Relaxed point defects in Ni4As3Ge (P63/mmc)

Each is one defect in a periodic cell, named by the atoms that it adds and removes. Nearby atoms may have rearranged, and its site needn't be the most stable one. Unless it was free, the lattice is the bulk crystal's, which may come from another functional.

One interstitial H atom (As6Ge2HNi8), relaxed in r2SCAN with the lattice free:
17
Lattice="0.044 0.0255 5.0293 3.6614 6.2452 0.0634 -3.5778 6.1966 -0.0001" pbc="T T T"
Ni -1.749 3.152 0.004
Ni 1.742 3.222 0.056
Ni 0.058 6.14 0.056
Ni 3.614 6.248 0.143
Ge 0.05 8.322 1.168
As 0.012 2.121 1.316
As -1.761 5.192 1.316
As 1.91 5.265 1.56
Ni -3.458 6.296 2.6
Ni 0.019 6.358 2.572
Ni -1.666 9.277 2.572
Ni 1.755 9.306 2.575
Ge -0.032 4.143 3.574
As -1.721 7.299 3.937
As 1.863 7.317 3.903
As 0.086 10.394 3.903
H 0.948 4.709 5.05
